Relaxed structures from a DFT study of these cases:
- pseudomorphic V on Rh(110)
- V (Im-3m)

They can include metastable forms and reference structures, such as a clean host or a free molecule. Learned potentials proposed many of the starting structures, and made any amorphous part.

Whole layers (Rh11V), relaxed in r2SCAN+rVV10 with the first 3 atoms held:
12
Lattice="2.6787 0 0 0 3.7882 0 0 0 35.4" pbc="T T F"
Rh 0 0 2
Rh 1.339 1.894 3.339
Rh 0 0 4.679
Rh 1.339 1.894 6.031
Rh 0 0 7.339
Rh 1.339 1.894 8.678
Rh 0 0 10.025
Rh 1.339 1.894 11.355
Rh 0 0 12.704
Rh 1.339 1.894 14.078
Rh 0 0 15.53
V 1.339 1.894 16.524

Whole layers (Rh11V, net moment 0.7 μB), relaxed in PBEsol with the first 3 atoms held:
12
Lattice="2.673 0 0 0 3.7802 0 0 0 35.3253" pbc="T T F"
Rh 0 0 1.996
Rh 1.337 1.89 3.332
Rh 0 0 4.669
Rh 1.337 1.89 6.015
Rh 0 0 7.321
Rh 1.337 1.89 8.655
Rh 0 0 10.002
Rh 1.337 1.89 11.326
Rh 0 0 12.672
Rh 1.337 1.89 14.056
Rh 0 0 15.511
V 1.337 1.89 16.442

Whole layers (Rh11V, net moment 0.7 μB), relaxed in rev-vdW-DF2 with the first 3 atoms held:
12
Lattice="2.6953 0 0 0 3.8117 0 0 0 35.6195" pbc="T T F"
Rh 0 0 2.012
Rh 1.348 1.906 3.36
Rh 0 0 4.708
Rh 1.348 1.906 6.066
Rh 0 0 7.382
Rh 1.348 1.906 8.727
Rh 0 0 10.085
Rh 1.348 1.906 11.421
Rh 0 0 12.777
Rh 1.348 1.906 14.174
Rh 0 0 15.646
V 1.348 1.906 16.573

Whole layers (Rh11V, net moment 0.9 μB), relaxed in RPBE with the first 3 atoms held:
12
Lattice="2.725 0 0 0 3.8538 0 0 0 36.0131" pbc="T T F"
Rh 0 0 2.035
Rh 1.363 1.927 3.397
Rh 0 0 4.76
Rh 1.363 1.927 6.135
Rh 0 0 7.463
Rh 1.363 1.927 8.822
Rh 0 0 10.197
Rh 1.363 1.927 11.546
Rh 0 0 12.916
Rh 1.363 1.927 14.333
Rh 0 0 15.823
V 1.363 1.927 16.762

Whole layers (Rh11V2, net moment 0.5 μB), relaxed in PBEsol with the first 3 atoms held:
13
Lattice="2.673 0 0 0 3.7802 0 0 0 35.3253" pbc="T T F"
Rh 0 0 1.996
Rh 1.337 1.89 3.332
Rh 0 0 4.669
Rh 1.337 1.89 6.015
Rh 0 0 7.317
Rh 1.337 1.89 8.661
Rh 0.001 0 9.996
Rh 1.337 1.89 11.318
Rh 0.001 0 12.685
Rh 1.337 1.89 14.033
Rh 0.001 0 15.477
V 1.337 1.89 16.628
V 0.001 0 17.885

Whole layers (Rh11V2, net moment 0.5 μB), relaxed in rev-vdW-DF2 with the first 3 atoms held:
13
Lattice="2.6953 0 0 0 3.8117 0 0 0 35.6195" pbc="T T F"
Rh 0 0 2.012
Rh 1.348 1.906 3.36
Rh 0 0 4.708
Rh 1.349 1.906 6.067
Rh 0.002 0 7.378
Rh 1.35 1.906 8.732
Rh 0.003 0 10.078
Rh 1.352 1.906 11.41
Rh 0.005 0 12.79
Rh 1.354 1.906 14.15
Rh 0.007 0 15.61
V 1.357 1.906 16.76
V 0.01 0 18.03

Whole layers (Rh11V2, net moment 0.6 μB), relaxed in RPBE with the first 3 atoms held:
13
Lattice="2.725 0 0 0 3.8538 0 0 0 36.0131" pbc="T T F"
Rh 0 0 2.035
Rh 1.363 1.927 3.397
Rh 0 0 4.76
Rh 1.363 1.927 6.136
Rh 0.001 0 7.459
Rh 1.364 1.927 8.829
Rh 0.001 0 10.191
Rh 1.364 1.927 11.536
Rh 0.002 0 12.933
Rh 1.365 1.927 14.311
Rh 0.003 0 15.79
V 1.365 1.927 16.945
V 0.003 0 18.251

Whole layers (Rh11V2, net moment 1.9 μB), relaxed in r2SCAN+rVV10 with the first 3 atoms held:
13
Lattice="2.6787 0 0 0 3.7882 0 0 0 35.4" pbc="T T F"
Rh 0 0 2
Rh 1.339 1.894 3.339
Rh 0 0 4.679
Rh 1.339 1.894 6.031
Rh 0 0 7.334
Rh 1.339 1.894 8.687
Rh 0 0 10.019
Rh 1.339 1.894 11.341
Rh 0 0 12.717
Rh 1.34 1.894 14.063
Rh 0.001 0 15.488
V 1.342 1.894 16.669
V 0.003 0 18.05

Whole layers (Rh11V2, net moment 2.2 μB), relaxed in r2SCAN+rVV10 with the first 3 atoms held:
13
Lattice="2.6787 0 0 0 3.7882 0 0 0 35.4" pbc="T T F"
Rh 0 0 2
Rh 1.339 1.894 3.339
Rh 0 0 4.679
Rh 1.339 1.894 6.032
Rh 0 0 7.336
Rh 1.339 1.894 8.679
Rh 0 0 10.023
Rh 1.339 1.894 11.34
Rh 0 0 12.708
Rh 1.339 1.894 14.058
Rh 0 0 15.553
V 1.339 1.894 16.512
V 1.339 0 18.1

Whole layers (Rh11V2, net moment 2.7 μB), relaxed in r2SCAN+rVV10 with the first 3 atoms held:
13
Lattice="2.6787 0 0 0 3.7882 0 0 0 35.4" pbc="T T F"
Rh 0 0 2
Rh 1.339 1.894 3.339
Rh 0 0 4.679
Rh 1.339 1.894 6.031
Rh 0 0 7.338
Rh 1.339 1.894 8.693
Rh 0 0 10.021
Rh 1.339 1.894 11.36
Rh 0 0 12.717
Rh 1.339 1.894 14.075
Rh 0 0 15.397
V 0 1.894 16.729
V 1.339 0 17.866

Whole layers (Rh11V2, net moment 4.2 μB), relaxed in r2SCAN+rVV10 with the first 3 atoms held:
13
Lattice="2.6787 0 0 0 3.7882 0 0 0 35.4" pbc="T T F"
Rh 0 0 2
Rh 1.339 1.894 3.339
Rh 0 0 4.679
Rh 1.339 1.894 6.029
Rh 0 0 7.338
Rh 1.339 1.894 8.691
Rh 0 0 10.017
Rh 1.339 1.894 11.358
Rh 0 0 12.711
Rh 1.339 1.894 14.059
Rh 0 0 15.425
V 0 1.894 16.691
V 0 0 18.228

Whole layers (Rh11V3), relaxed in PBEsol with the first 3 atoms held:
14
Lattice="2.673 0 0 0 3.7802 0 0 0 35.3253" pbc="T T F"
Rh 0 0 1.996
Rh 1.337 1.89 3.332
Rh 0 0 4.669
Rh 1.335 1.89 6.015
Rh 2.671 0 7.319
Rh 1.336 1.89 8.662
Rh 0.001 0 9.998
Rh 1.333 1.89 11.321
Rh 2.67 0 12.679
Rh 1.339 1.89 14.027
Rh 0.022 0 15.448
V 1.205 1.89 16.616
V 2.082 0 17.932
V 0.454 1.89 18.986

Whole layers (Rh11V3), relaxed in rev-vdW-DF2 with the first 3 atoms held:
14
Lattice="2.6953 0 0 0 3.8117 0 0 0 35.6195" pbc="T T F"
Rh 0 0 2.012
Rh 1.348 1.906 3.36
Rh 0 0 4.708
Rh 1.346 1.906 6.067
Rh 2.694 0 7.381
Rh 1.347 1.906 8.735
Rh 0.002 0 10.082
Rh 1.345 1.906 11.415
Rh 2.693 0 12.786
Rh 1.351 1.906 14.145
Rh 0.024 0 15.585
V 1.214 1.906 16.751
V 2.108 0 18.075
V 0.469 1.906 19.131

Whole layers (Rh11V3, net moment 0.6 μB), relaxed in RPBE with the first 3 atoms held:
14
Lattice="2.725 0 0 0 3.8538 0 0 0 36.0131" pbc="T T F"
Rh 0 0 2.035
Rh 1.363 1.927 3.397
Rh 0 0 4.76
Rh 1.361 1.927 6.136
Rh 2.723 0 7.461
Rh 1.362 1.927 8.831
Rh 0.001 0 10.193
Rh 1.36 1.927 11.539
Rh 2.723 0 12.928
Rh 1.365 1.927 14.304
Rh 0.028 0 15.764
V 1.221 1.927 16.933
V 2.115 0 18.284
V 0.476 1.927 19.372

Whole layers (Rh11V3, net moment 0.4 μB), relaxed in r2SCAN+rVV10 with the first 3 atoms held:
14
Lattice="2.6787 0 0 0 3.7882 0 0 0 35.4" pbc="T T F"
Rh 0 0 2
Rh 1.339 1.894 3.339
Rh 0 0 4.679
Rh 1.339 1.894 6.032
Rh 2.678 0 7.335
Rh 1.34 1.894 8.685
Rh 0.003 0 10.021
Rh 1.34 1.894 11.344
Rh 0.001 0 12.713
Rh 1.345 1.894 14.061
Rh 0.041 0 15.488
V 1.159 1.894 16.644
V 1.966 0 17.965
V 0.316 1.894 19.109

Whole layers (Rh11V3, net moment 2.6 μB), relaxed in r2SCAN+rVV10 with the first 3 atoms held:
14
Lattice="2.6787 0 0 0 3.7882 0 0 0 35.4" pbc="T T F"
Rh 0 0 2
Rh 1.339 1.894 3.339
Rh 0 0 4.679
Rh 1.339 1.894 6.032
Rh 0 0 7.336
Rh 1.339 1.894 8.681
Rh 0 0 10.023
Rh 1.339 1.894 11.342
Rh 0 0 12.71
Rh 1.339 1.894 14.056
Rh 0 0 15.539
V 1.339 1.894 16.558
V 1.339 0 17.996
V 1.339 1.894 19.337

Whole layers (Rh11V3, net moment 0.4 μB), relaxed in r2SCAN+rVV10 with the first 3 atoms held:
14
Lattice="2.6787 0 0 0 3.7882 0 0 0 35.4" pbc="T T F"
Rh 0 0 2
Rh 1.339 1.894 3.339
Rh 0 0 4.679
Rh 1.34 1.894 6.033
Rh 0.002 0 7.336
Rh 1.34 1.894 8.686
Rh 2.678 0 10.022
Rh 1.342 1.894 11.345
Rh 0.002 0 12.714
Rh 1.337 1.894 14.062
Rh 2.641 0 15.489
V 1.522 1.894 16.646
V 0.714 0 17.967
V 2.365 1.894 19.111

Whole layers (Rh11V3, net moment 0.8 μB), relaxed in r2SCAN+rVV10 with the first 3 atoms held:
14
Lattice="2.6787 0 0 0 3.7882 0 0 0 35.4" pbc="T T F"
Rh 0 0 2
Rh 1.339 1.894 3.339
Rh 0 0 4.679
Rh 1.339 1.894 6.03
Rh 0 0 7.333
Rh 1.339 1.894 8.691
Rh 0 0 10.016
Rh 1.339 1.894 11.357
Rh 0 0 12.716
Rh 1.339 1.894 14.078
Rh 0 0 15.379
V 0 1.894 16.706
V 1.339 0 17.828
V 1.339 1.894 19.231

Whole layers (Rh11V3, net moment 0.3 μB), relaxed in r2SCAN+rVV10 with the first 3 atoms held:
14
Lattice="2.6787 0 0 0 3.7882 0 0 0 35.4" pbc="T T F"
Rh 0 0 2
Rh 1.339 1.894 3.339
Rh 0 0 4.679
Rh 1.339 1.894 6.029
Rh 0 0 7.339
Rh 1.339 1.894 8.691
Rh 0 0 10.014
Rh 1.339 1.894 11.361
Rh 0 0 12.703
Rh 1.339 1.894 14.067
Rh 0 0 15.417
V 0 1.894 16.726
V 0 0 18.197
V 1.339 1.894 19.285

Whole layers (Rh11V3, net moment 0.4 μB), relaxed in r2SCAN+rVV10 with the first 3 atoms held:
14
Lattice="2.6787 0 0 0 3.7882 0 0 0 35.4" pbc="T T F"
Rh 0 0 2
Rh 1.339 1.894 3.339
Rh 0 0 4.679
Rh 1.339 1.894 6.029
Rh 0 0 7.34
Rh 1.339 1.894 8.69
Rh 0 0 10.016
Rh 1.339 1.894 11.361
Rh 0 0 12.704
Rh 1.339 1.894 14.064
Rh 0 0 15.413
V 0 1.894 16.738
V 0 0 18.179
V 0 1.894 19.569

Whole layers (Rh11V, net moment 1 μB), relaxed in r2SCAN+rVV10 with the first 3 atoms held:
12
Lattice="2.6787 0 0 0 3.7882 0 0 0 35.4" pbc="T T F"
Rh 0 0 2
Rh 1.339 1.894 3.339
Rh 0 0 4.679
Rh 1.339 1.894 6.027
Rh 0 0 7.339
Rh 1.339 1.894 8.681
Rh 0 0 10.022
Rh 1.339 1.894 11.383
Rh 0 0 12.735
Rh 1.339 1.894 14.085
V 0 0 15.337
Rh 1.339 1.894 16.638

Whole layers (Rh11V), relaxed in PBEsol with the first 3 atoms held:
12
Lattice="2.673 0 0 0 3.7802 0 0 0 35.3253" pbc="T T F"
Rh 0 0 1.996
Rh 1.337 1.89 3.332
Rh 0 0 4.669
Rh 1.337 1.89 6.01
Rh 0 0 7.32
Rh 1.337 1.89 8.659
Rh 0 0 9.996
Rh 1.337 1.89 11.354
Rh 0 0 12.702
Rh 1.337 1.89 14.046
V 0 0 15.305
Rh 1.337 1.89 16.586

Whole layers (Rh11V), relaxed in rev-vdW-DF2 with the first 3 atoms held:
12
Lattice="2.6953 0 0 0 3.8117 0 0 0 35.6195" pbc="T T F"
Rh 0 0 2.012
Rh 1.348 1.906 3.36
Rh 0 0 4.708
Rh 1.348 1.906 6.062
Rh 0 0 7.382
Rh 1.348 1.906 8.733
Rh 0 0 10.083
Rh 1.348 1.906 11.452
Rh 0 0 12.814
Rh 1.348 1.906 14.171
V 0 0 15.427
Rh 1.348 1.906 16.73

Whole layers (Rh11V), relaxed in RPBE with the first 3 atoms held:
12
Lattice="2.725 0 0 0 3.8538 0 0 0 36.0131" pbc="T T F"
Rh 0 0 2.035
Rh 1.363 1.927 3.397
Rh 0 0 4.76
Rh 1.363 1.927 6.13
Rh 0 0 7.463
Rh 1.363 1.927 8.828
Rh 0 0 10.192
Rh 1.363 1.927 11.577
Rh 0 0 12.953
Rh 1.363 1.927 14.329
V 0 0 15.586
Rh 1.363 1.927 16.915
